Relaxed structures from a DFT study of interstitial Zn at the As core of the 30° Shockley partial in GaAs (F-43m)

They can include metastable forms and reference structures, such as a clean host or a free molecule. Learned potentials proposed many of the starting structures, and made any amorphous part.

The defect in the dipole's cell (As288Ga288Zn, charge -1, net moment 1 μB), relaxed in r2SCAN:
577
Lattice="21.4436 -19.6645 0.9696 20.3312 19.6645 -0.8532 0 0 16.0337" pbc="T T T"
As 12.494 9.406 -0.363
Ga 28.726 10.233 -0.285
As 17.195 6.131 -0.188
As 24.153 6.124 -0.154
Ga 19.514 6.94 -0.154
Ga 26.459 6.94 -0.206
As 19.489 9.394 -0.165
As 26.429 9.391 -0.21
Ga 14.828 10.214 -0.235
Ga 21.805 10.207 -0.158
As 14.854 12.675 -0.207
Ga 24.117 13.479 -0.151
Ga 17.254 3.677 -0.124
Ga 24.219 3.672 -0.101
As 21.806 12.661 -0.122
Ga 17.185 13.487 -0.133
As 24.142 15.929 -0.076
Ga 15.181 0.403 0.038
As 17.247 15.942 -0.046
Ga 19.577 16.776 -0.018
As 12.926 -0.448 0.082
Ga 26.86 -2.857 0.234
Ga 12.975 -2.901 0.264
As 10.741 -3.868 0.449
As 31.642 -3.583 0.393
Ga 10.727 -6.278 0.465
Ga 31.623 -6.065 0.493
As 8.393 -6.999 0.6
Ga 6.107 -2.892 0.714
As 6.154 -0.444 0.847
Ga 33.999 -2.806 0.86
Ga 3.925 0.424 0.94
As 41.205 -0.425 1.103
Ga 38.922 0.413 1.163
As 4.234 2.874 1.21
As 34.16 -0.364 1.279
Ga 6.605 3.68 1.307
As 6.639 6.145 1.375
Ga 34.489 3.747 1.506
As 34.528 6.188 1.536
Ga 8.985 6.929 1.554
Ga 11.329 10.256 1.614
As 11.416 2.794 1.681
As 32.189 2.995 1.674
As 13.687 6.125 1.718
Ga 29.909 6.997 1.67
As 29.894 9.435 1.693
As 9.497 -0.592 1.842
Ga 13.729 3.664 1.789
Ga 27.679 3.68 1.848
As 27.623 6.135 1.789
Ga 16.014 6.942 1.801
As 16 9.401 1.782
As 22.963 9.39 1.842
Ga 18.325 10.213 1.836
Ga 25.273 10.205 1.804
As 25.266 12.655 1.836
As 18.435 2.857 1.903
As 25.382 2.856 1.908
Ga 20.745 3.672 1.915
As 20.681 6.124 1.859
Ga 22.993 6.938 1.851
As 18.34 12.669 1.874
Ga 20.66 13.488 1.892
As 23.22 -0.419 2.045
As 30.041 -0.407 1.952
Ga 11.728 0.36 2.042
Ga 25.519 0.404 2.007
As 20.709 15.944 1.977
Ga 23.027 16.777 1.954
As 16.29 -0.418 2.083
Ga 18.581 0.407 2.053
As 18.727 -16.788 2.21
Ga 21.041 -15.958 2.179
As 21.044 -3.686 2.186
Ga 16.408 -2.87 2.203
Ga 23.355 -2.87 2.189
As 21.108 -13.502 2.253
Ga 16.5 -12.67 2.311
Ga 23.43 -12.685 2.265
As 16.505 -10.22 2.332
As 23.451 -10.227 2.29
Ga 18.813 -9.406 2.289
Ga 25.776 -9.412 2.336
As 18.791 -6.953 2.27
As 25.768 -6.955 2.306
Ga 14.16 -6.157 2.338
Ga 21.102 -6.138 2.255
As 14.116 -3.704 2.28
As 28.051 -3.677 2.282
Ga 30.372 -2.82 2.319
Ga 28.093 -6.134 2.377
Ga 9.555 -3.001 2.404
Ga 32.168 0.655 2.375
As 30.451 -10.256 2.481
Ga 11.882 -9.449 2.455
As 11.871 -7.012 2.473
As 32.793 -6.932 2.533
Ga 7.236 -6.186 2.621
As 7.241 -3.744 2.684
Zn 7.324 0.505 2.733
Ga 35.135 -6.148 2.756
As 35.189 -3.691 2.842
Ga 37.545 -2.89 2.938
As 2.828 -0.421 2.957
Ga 0.546 0.419 3.03
As 37.784 -0.437 3.15
Ga 35.504 0.366 3.246
As 7.796 2.84 3.315
As 35.616 2.854 3.46
Ga 10.153 3.601 3.597
As 10.171 6.085 3.592
Ga 33.38 6.992 3.56
As 12.498 9.413 3.646
Ga 31.084 3.849 3.689
As 31.051 6.263 3.679
Ga 12.496 6.939 3.695
Ga 28.737 10.224 3.718
As 14.932 2.854 3.835
As 28.841 2.862 3.84
As 17.192 6.127 3.822
Ga 26.465 6.948 3.799
As 19.491 9.394 3.843
As 26.433 9.398 3.797
Ga 14.829 10.224 3.774
As 14.848 12.686 3.804
As 21.917 2.854 3.93
Ga 17.253 3.673 3.887
Ga 24.218 3.671 3.906
As 24.159 6.125 3.853
Ga 19.513 6.94 3.855
Ga 21.808 10.211 3.85
As 21.816 12.666 3.885
Ga 17.181 13.491 3.881
Ga 24.13 13.484 3.858
As 24.167 15.941 3.933
Ga 22.057 0.403 4.038
Ga 28.913 0.382 3.977
As 17.235 15.946 3.974
Ga 19.565 16.777 3.996
As 12.8 -0.44 4.133
As 19.763 -0.416 4.057
As 26.628 -0.421 4.054
Ga 15.1 0.408 4.062
As 22.185 -16.784 4.175
Ga 17.578 -15.964 4.232
Ga 24.52 -15.959 4.183
As 17.576 -3.689 4.208
As 24.531 -3.691 4.217
Ga 19.877 -2.868 4.179
As 17.641 -13.506 4.298
As 24.588 -13.5 4.271
Ga 19.952 -12.685 4.265
Ga 26.923 -12.686 4.339
As 19.968 -10.228 4.291
Ga 15.35 -9.41 4.347
Ga 22.284 -9.412 4.29
As 15.328 -6.962 4.332
As 22.268 -6.957 4.269
Ga 17.631 -6.14 4.274
Ga 24.587 -6.144 4.294
Ga 12.951 -2.893 4.281
Ga 26.848 -2.865 4.251
As 13.05 -10.237 4.436
As 26.952 -10.222 4.354
As 29.298 -6.933 4.407
As 31.658 -3.582 4.398
Ga 9.135 -0.531 4.401
Ga 29.287 -9.408 4.459
Ga 10.69 -6.19 4.473
Ga 31.629 -6.065 4.499
As 10.664 -3.732 4.468
As 8.386 -6.997 4.604
Ga 6.145 -2.894 4.746
Ga 34.038 -2.845 4.853
As 6.336 -0.425 4.868
Ga 4.023 0.432 4.947
Ga 32.252 0.651 4.859
As 41.156 -0.423 5.131
Ga 38.868 0.414 5.203
As 4.252 2.883 5.211
As 34.374 -0.431 5.275
Ga 6.61 3.696 5.279
As 6.644 6.154 5.386
Ga 34.511 3.752 5.483
As 34.537 6.191 5.541
As 32.227 2.975 5.637
Ga 8.99 6.93 5.559
Ga 11.329 10.258 5.623
As 11.402 2.809 5.696
As 13.684 6.124 5.729
Ga 29.904 7.008 5.709
As 29.892 9.444 5.715
Ga 13.733 3.662 5.806
Ga 27.67 3.685 5.826
As 27.618 6.14 5.798
Ga 16.013 6.941 5.811
As 16.001 9.399 5.788
As 22.963 9.389 5.85
Ga 18.327 10.211 5.844
Ga 25.272 10.201 5.814
As 30.241 -0.35 5.946
As 18.438 2.858 5.911
As 25.375 2.857 5.917
Ga 20.748 3.671 5.923
As 20.683 6.124 5.866
Ga 22.995 6.937 5.856
As 25.262 12.65 5.85
As 18.344 12.666 5.879
Ga 20.664 13.488 5.899
Ga 18.593 0.408 6.04
Ga 25.483 0.403 6.043
As 20.716 15.943 5.979
Ga 23.033 16.78 5.959
As 16.303 -0.419 6.061
As 23.194 -0.422 6.069
As 18.717 -16.787 6.222
Ga 21.035 -15.958 6.19
As 21.041 -3.687 6.198
Ga 16.41 -2.871 6.202
Ga 23.351 -2.872 6.2
Ga 11.719 0.408 6.183
As 21.105 -13.501 6.262
Ga 16.506 -12.666 6.316
Ga 23.427 -12.681 6.274
As 16.506 -10.217 6.343
As 23.453 -10.223 6.298
Ga 18.814 -9.405 6.299
Ga 25.779 -9.406 6.346
As 18.79 -6.953 6.282
As 25.776 -6.947 6.314
Ga 14.163 -6.159 6.339
Ga 21.101 -6.139 6.266
As 14.119 -3.708 6.277
As 28.075 -3.658 6.287
Ga 30.4 -2.783 6.317
Ga 11.88 -9.443 6.446
As 11.869 -7.004 6.446
Ga 28.105 -6.12 6.383
As 30.452 -10.256 6.491
As 32.79 -6.93 6.545
Ga 7.235 -6.208 6.638
Ga 9.544 -3.043 6.572
As 7.232 -3.77 6.722
Ga 35.13 -6.146 6.775
As 35.174 -3.687 6.878
As 9.546 -0.592 6.895
As 2.858 -0.418 6.937
Ga 37.525 -2.878 6.958
Ga 0.573 0.42 7.006
Ga 7.308 0.435 7.002
As 37.702 -0.418 7.201
Ga 35.408 0.445 7.333
As 7.763 2.853 7.311
As 35.599 2.902 7.48
Ga 10.161 3.586 7.637
As 10.157 6.074 7.603
Ga 33.375 6.989 7.565
Ga 31.085 3.729 7.674
As 31.071 6.18 7.676
Ga 12.488 6.931 7.706
As 12.494 9.407 7.655
Ga 28.729 10.232 7.731
As 14.946 2.853 7.846
As 28.813 2.886 7.838
As 17.197 6.133 7.83
Ga 26.46 6.941 7.81
As 26.431 9.392 7.808
Ga 14.829 10.215 7.782
As 14.854 12.676 7.81
Ga 28.998 0.441 7.91
As 21.915 2.853 7.941
Ga 17.259 3.68 7.895
Ga 24.219 3.673 7.916
As 24.154 6.125 7.863
Ga 19.516 6.942 7.864
As 19.491 9.396 7.852
Ga 21.808 10.21 7.859
As 21.811 12.665 7.896
Ga 17.186 13.487 7.885
Ga 24.122 13.484 7.87
As 24.151 15.938 7.945
As 26.698 -0.409 8.03
As 17.248 15.943 7.971
Ga 19.579 16.777 8
As 19.735 -0.416 8.073
Ga 15.187 0.409 8.066
Ga 22.031 0.401 8.056
As 22.193 -16.783 8.178
Ga 17.579 -15.959 8.247
Ga 24.526 -15.958 8.192
As 17.565 -3.687 8.219
As 24.541 -3.683 8.223
Ga 19.868 -2.868 8.188
As 12.931 -0.441 8.153
As 17.64 -13.501 8.309
As 24.59 -13.5 8.275
Ga 19.952 -12.683 8.275
Ga 26.923 -12.687 8.35
As 19.971 -10.226 8.299
Ga 22.287 -9.41 8.299
As 15.317 -6.961 8.343
As 22.273 -6.954 8.276
Ga 17.622 -6.14 8.283
Ga 24.593 -6.138 8.301
Ga 12.973 -2.902 8.287
Ga 26.86 -2.857 8.251
As 13.035 -10.23 8.443
As 26.951 -10.223 8.364
Ga 15.341 -9.412 8.355
As 29.294 -6.933 8.417
As 31.642 -3.584 8.41
Ga 29.285 -9.408 8.467
Ga 10.728 -6.26 8.484
Ga 31.623 -6.065 8.51
As 10.734 -3.845 8.51
As 8.398 -7 8.618
Ga 6.123 -2.892 8.759
Ga 33.998 -2.806 8.876
As 6.191 -0.429 8.971
Ga 3.94 0.429 8.992
As 41.207 -0.424 9.121
Ga 38.923 0.413 9.178
As 4.227 2.88 9.229
As 34.158 -0.364 9.294
Ga 6.59 3.679 9.312
As 6.639 6.142 9.396
Ga 34.489 3.747 9.522
As 34.528 6.188 9.552
Ga 8.985 6.929 9.571
Ga 11.328 10.255 9.632
As 11.42 2.8 9.705
As 32.189 2.996 9.69
As 13.688 6.126 9.736
Ga 29.91 6.997 9.687
As 29.895 9.435 9.71
Ga 13.734 3.666 9.811
As 27.623 6.136 9.806
Ga 16.014 6.943 9.819
As 16 9.401 9.799
Ga 25.273 10.204 9.821
As 9.508 -0.609 9.902
As 18.436 2.858 9.921
As 25.382 2.857 9.925
Ga 20.746 3.672 9.933
Ga 27.679 3.68 9.865
As 20.681 6.124 9.876
Ga 22.993 6.938 9.868
As 22.963 9.39 9.859
Ga 18.326 10.213 9.854
As 18.34 12.67 9.891
As 25.266 12.653 9.855
Ga 20.661 13.489 9.911
As 30.04 -0.407 9.969
Ga 25.52 0.404 10.023
As 20.71 15.944 9.994
Ga 23.028 16.778 9.977
As 16.291 -0.416 10.109
As 23.22 -0.419 10.061
Ga 11.685 0.37 10.099
Ga 18.582 0.408 10.072
As 18.728 -16.788 10.226
Ga 21.042 -15.958 10.196
As 21.045 -3.686 10.202
Ga 16.408 -2.869 10.221
Ga 23.355 -2.87 10.205
As 21.107 -13.502 10.27
Ga 16.5 -12.669 10.327
Ga 23.429 -12.685 10.283
As 16.504 -10.22 10.348
As 23.451 -10.227 10.307
Ga 18.813 -9.406 10.305
As 18.791 -6.953 10.286
As 25.767 -6.954 10.324
Ga 21.102 -6.138 10.271
As 14.117 -3.703 10.301
As 28.051 -3.677 10.299
Ga 30.372 -2.82 10.336
Ga 25.775 -9.411 10.355
Ga 14.159 -6.154 10.356
Ga 28.093 -6.133 10.394
Ga 32.167 0.656 10.391
As 30.45 -10.257 10.498
Ga 11.88 -9.44 10.472
As 11.867 -7.002 10.493
Ga 9.543 -2.95 10.477
As 32.792 -6.933 10.55
Ga 7.239 -6.198 10.641
As 7.254 -3.762 10.71
Ga 35.134 -6.149 10.772
As 35.188 -3.692 10.859
Ga 7.542 0.398 10.916
Ga 37.543 -2.89 10.954
As 2.822 -0.421 10.988
Ga 0.542 0.42 11.05
As 37.78 -0.437 11.163
Ga 35.501 0.366 11.26
As 7.79 2.837 11.317
As 35.616 2.854 11.476
Ga 10.165 3.594 11.628
As 10.163 6.079 11.609
Ga 33.38 6.993 11.575
Ga 31.084 3.849 11.705
As 31.051 6.264 11.696
Ga 12.491 6.933 11.713
As 12.495 9.408 11.664
Ga 28.739 10.222 11.736
As 17.191 6.126 11.839
Ga 26.465 6.949 11.816
As 26.434 9.398 11.814
Ga 14.826 10.221 11.791
As 14.846 12.684 11.821
As 14.932 2.851 11.855
As 21.917 2.854 11.947
As 28.841 2.863 11.857
Ga 17.252 3.672 11.905
Ga 24.219 3.671 11.923
As 24.16 6.125 11.87
Ga 19.512 6.939 11.872
As 19.49 9.394 11.86
Ga 21.808 10.211 11.867
As 21.816 12.666 11.902
Ga 17.178 13.489 11.898
Ga 24.13 13.488 11.876
Ga 28.912 0.382 11.994
As 17.232 15.944 11.99
As 24.173 15.944 11.952
Ga 19.561 16.776 12.012
As 19.766 -0.417 12.074
As 26.628 -0.421 12.071
Ga 15.085 0.404 12.085
Ga 22.059 0.403 12.055
As 22.184 -16.783 12.193
Ga 17.577 -15.964 12.248
Ga 24.518 -15.957 12.209
As 17.577 -3.69 12.225
As 24.531 -3.69 12.234
Ga 19.877 -2.868 12.195
As 12.789 -0.441 12.158
As 17.641 -13.505 12.314
As 24.586 -13.499 12.289
Ga 19.951 -12.684 12.282
As 19.967 -10.227 12.307
Ga 22.284 -9.411 12.307
As 15.328 -6.962 12.348
As 22.267 -6.956 12.285
Ga 17.631 -6.141 12.29
Ga 24.586 -6.143 12.311
Ga 12.942 -2.889 12.3
Ga 26.848 -2.865 12.268
Ga 26.921 -12.688 12.359
As 26.951 -10.224 12.372
Ga 15.35 -9.409 12.363
As 29.298 -6.933 12.424
As 31.658 -3.583 12.415
As 13.049 -10.236 12.45
Ga 29.286 -9.408 12.477
Ga 10.689 -6.167 12.496
Ga 31.628 -6.066 12.516
As 10.659 -3.715 12.502
As 8.393 -7.001 12.623
Ga 6.159 -2.899 12.752
Ga 34.038 -2.845 12.87
As 6.337 -0.437 12.885
Ga 32.252 0.651 12.875
Ga 4.045 0.417 12.971
As 41.142 -0.423 13.143
Ga 38.858 0.415 13.217
As 4.244 2.875 13.231
As 34.374 -0.431 13.291
Ga 6.6 3.676 13.313
As 6.645 6.14 13.398
Ga 34.51 3.752 13.499
As 34.537 6.191 13.557
Ga 8.988 6.927 13.579
Ga 11.327 10.256 13.641
As 11.393 2.794 13.711
As 32.227 2.975 13.654
As 13.68 6.116 13.746
Ga 29.904 7.007 13.727
As 29.892 9.442 13.733
Ga 13.721 3.652 13.822
Ga 27.671 3.685 13.843
As 27.618 6.14 13.815
Ga 16.008 6.937 13.827
As 15.998 9.396 13.805
Ga 25.272 10.201 13.83
As 18.438 2.857 13.928
As 25.376 2.856 13.934
Ga 20.748 3.671 13.94
As 20.682 6.123 13.883
Ga 22.994 6.936 13.873
As 22.962 9.388 13.867
Ga 18.324 10.208 13.861
As 25.262 12.649 13.866
As 18.341 12.664 13.895
Ga 20.661 13.486 13.914
As 30.241 -0.35 13.963
As 20.712 15.941 13.993
Ga 23.027 16.78 13.972
As 16.308 -0.421 14.074
As 23.195 -0.422 14.086
Ga 18.595 0.407 14.055
Ga 25.483 0.403 14.06
As 18.715 -16.787 14.239
Ga 21.033 -15.957 14.208
As 21.041 -3.687 14.215
Ga 16.41 -2.872 14.218
Ga 23.351 -2.872 14.217
Ga 11.609 0.369 14.161
As 21.103 -13.5 14.279
Ga 16.506 -12.666 14.333
Ga 23.426 -12.68 14.293
As 23.452 -10.222 14.315
Ga 18.814 -9.405 14.316
As 18.79 -6.953 14.298
As 25.776 -6.946 14.33
Ga 21.1 -6.139 14.282
As 14.122 -3.71 14.29
As 28.074 -3.658 14.303
Ga 30.4 -2.783 14.334
As 16.506 -10.218 14.359
Ga 25.778 -9.406 14.363
Ga 14.163 -6.16 14.356
Ga 28.104 -6.12 14.4
As 30.451 -10.259 14.508
Ga 11.88 -9.445 14.461
As 11.87 -7.009 14.458
As 32.789 -6.932 14.561
Ga 7.236 -6.207 14.649
Ga 9.533 -2.984 14.578
As 7.238 -3.774 14.731
Ga 35.129 -6.147 14.792
As 35.173 -3.688 14.894
As 2.828 -0.418 14.936
Ga 37.524 -2.878 14.974
Ga 0.555 0.422 15.015
Ga 7.377 0.404 14.963
As 9.564 -0.611 15.081
As 37.7 -0.418 15.218
As 7.76 2.835 15.332
Ga 35.407 0.444 15.35
As 35.598 2.902 15.497
Ga 10.149 3.582 15.642
As 10.156 6.072 15.62
Ga 33.376 6.987 15.582
Ga 31.085 3.728 15.691
As 31.071 6.179 15.694
Ga 12.486 6.929 15.721
Ga 28.998 0.441 15.927
As 14.942 2.849 15.86
As 28.813 2.885 15.855
As 26.699 -0.409 16.048
As 21.915 2.852 15.958
As 19.736 -0.417 16.089
Ga 22.032 0.4 16.074
As 22.191 -16.783 16.195
Ga 24.527 -15.959 16.213
As 17.566 -3.688 16.235
As 24.541 -3.683 16.24
Ga 19.868 -2.868 16.205
Ga 17.578 -15.958 16.264
As 17.64 -13.501 16.326
As 24.589 -13.501 16.292
Ga 19.952 -12.682 16.293
As 19.97 -10.226 16.316
Ga 22.287 -9.409 16.316
As 22.273 -6.954 16.293
Ga 17.623 -6.14 16.3
Ga 24.592 -6.138 16.318
Ga 26.924 -12.691 16.363
As 26.951 -10.226 16.378
Ga 15.342 -9.413 16.373
As 15.318 -6.963 16.359
As 29.294 -6.934 16.433
As 13.036 -10.233 16.458
Ga 29.285 -9.408 16.484
